Relaxed surfaces of Er4Ni3Ir (Pmm2)

Miller indices refer to the conventional cell with roughly a = 3.8 Å, b = 4.0 Å, c = 10.2 Å. A slab's termination, or an adsorbate's site, needn't be the most stable one. Unless it was free, the lattice is the bulk crystal's, which may come from another functional.

A (001) slab (8 Er, 2 Ir and 6 Ni atoms), relaxed in r2SCAN with the first 8 atoms held:
16
Lattice="3.7782 0 0 0 4.049 0 0 0 33.4669" pbc="T T F"
Er 0 0 12.707
Ir 1.889 2.025 13.399
Ni 1.889 0 14.994
Er 0 2.025 15.618
Er 1.889 0 17.849
Ni 0 2.025 18.572
Ni 0 0 19.942
Er 1.889 2.025 20.705
Er 1.889 0 7.684
Ni 0 2.025 8.408
Ni 0 0 9.7
Er 1.889 2.025 10.496
Er 0 0 22.923
Ir 1.889 2.025 23.63
Ni 1.889 0 25.149
Er 0 2.025 25.803

A (001) slab (8 Er, 2 Ir and 6 Ni atoms), relaxed in r2SCAN with the first 8 atoms held:
16
Lattice="3.7782 0 0 0 4.049 0 0 0 33.4868" pbc="T T F"
Er 1.889 0 12.782
Ni 0 2.025 13.504
Ni 0 0 14.875
Er 1.889 2.025 15.638
Er 0 0 17.849
Ir 1.889 2.025 18.541
Ni 1.889 0 20.136
Er 0 2.025 20.76
Er 0 0 7.632
Ir 1.889 2.025 8.436
Ni 1.889 0 9.922
Er 0 2.025 10.553
Er 1.889 0 22.992
Ni 0 2.025 23.748
Ni 0 0 25.065
Er 1.889 2.025 25.788
